Trigonal Cu2TiBr6 from first principles

This crystal was modelled from Cu2MoBr6 (R-3; itself a constructed crystal) by replacing Mo by Ti.

Method
Our DFT code relaxed the cell in rVV10, with our DFT code's soft PAW datasets, plane waves to 420 eV, Gaussian smearing of 0.1 eV. That geometry also served for the hybrid HSE06 (our DFT code) and HLE17 (VASP). A copy was also relaxed with r2SCAN+rVV10 (our DFT code).

Computing times, on virtual CPUs of a shared AMD EPYC server
Method | k-points | One run
rVV10 (our DFT code) | 6×6×6 | 47 s on 1 CPU
r2SCAN+rVV10 (our DFT code) | 6×6×6 | 40 s on 1 CPU
HLE17 (VASP) | 6×6×6 | not given
HSEsol (our DFT code) | 3×3×3 | 47 s on 1 CPU
HSE06 (our DFT code) | 6×6×6 | 41 s on 8 CPUs
HSE06 (VASP) | 6×6×6 | not given
PBEsol+DMFT (w2dynamics) | 6×6×6 | not given
One run is the wall time to compute the 9-atom cell from scratch, at fixed geometry with those k-points, plus any analysis of its bands, orbitals and charges, which differs between methods. HSE06 (VASP) takes its exact exchange from every second k-point along each axis. DMFT's k-points and times are for primitive cells, which can have fewer atoms, and one run covers its bands and all the iterations of its loop.

The formation energy's elemental references include the Br2 molecule. HLE17 is the meta-GGA TPSS with its exchange raised by a quarter and its correlation halved, for band gaps. The geometry comes from the rVV10 functional, which tends to make lattice constants too large, by up to about 3%.

Properties
Property | Method and value
Band gap (eV) | rVV10 gives 0.57, HSE06 gives 1.58, r2SCAN+rVV10 gives 0.72, HLE17 gives 0.75
Formation energy (eV/atom) | rVV10 gives −1.010, r2SCAN+rVV10 gives −1.083
Volume per atom (Å³) | rVV10 gives 25.97, r2SCAN+rVV10 gives 25.21
Bulk modulus (GPa) | rVV10 gives 22, r2SCAN+rVV10 gives 22
Harmonic-mean hole mass (m_e) | rVV10 gives 0.89
Shear modulus (GPa) | rVV10 gives 9, r2SCAN+rVV10 gives 11
Highest TO phonon at Γ (cm⁻¹) | rVV10 gives 236, r2SCAN+rVV10 gives 256

In rVV10 the gap is indirect; the valence edge is mainly Cu d and Br p; the conduction edge is mainly Ti d. In VASP, rVV10 gives a harmonic-mean hole mass of 1.12 m_e. Dynamical mean-field theory (PBEsol+DMFT in w2dynamics; U = 4.6 eV and J = 0.57 eV on Ti d; a static U of 3 eV on Br p) describes the paramagnet at 600 K. Such results depend on U and J, and a gap is typically 0.6 eV off. The paramagnet is an insulator, whose states are 2% Ti d just below the gap and 81% just above. It has a gap of about 0.5 eV and no large unscreened d moment.

Stability
At 0 K, rVV10 finds no imaginary vibration at the zone centre.

Structure
The crystal is trigonal, R-3 (No. 148, hexagonal axes), with a = 6.620 Å, c = 18.480 Å. Its sites are Cu 6c (0, 0, 0.2540); Br 18f (0.0216, 0.3228, 0.0818); Ti 3a (0, 0, 0). Ti has 6 Br at 2.56 Å; Cu has 3 Br at 2.39 Å.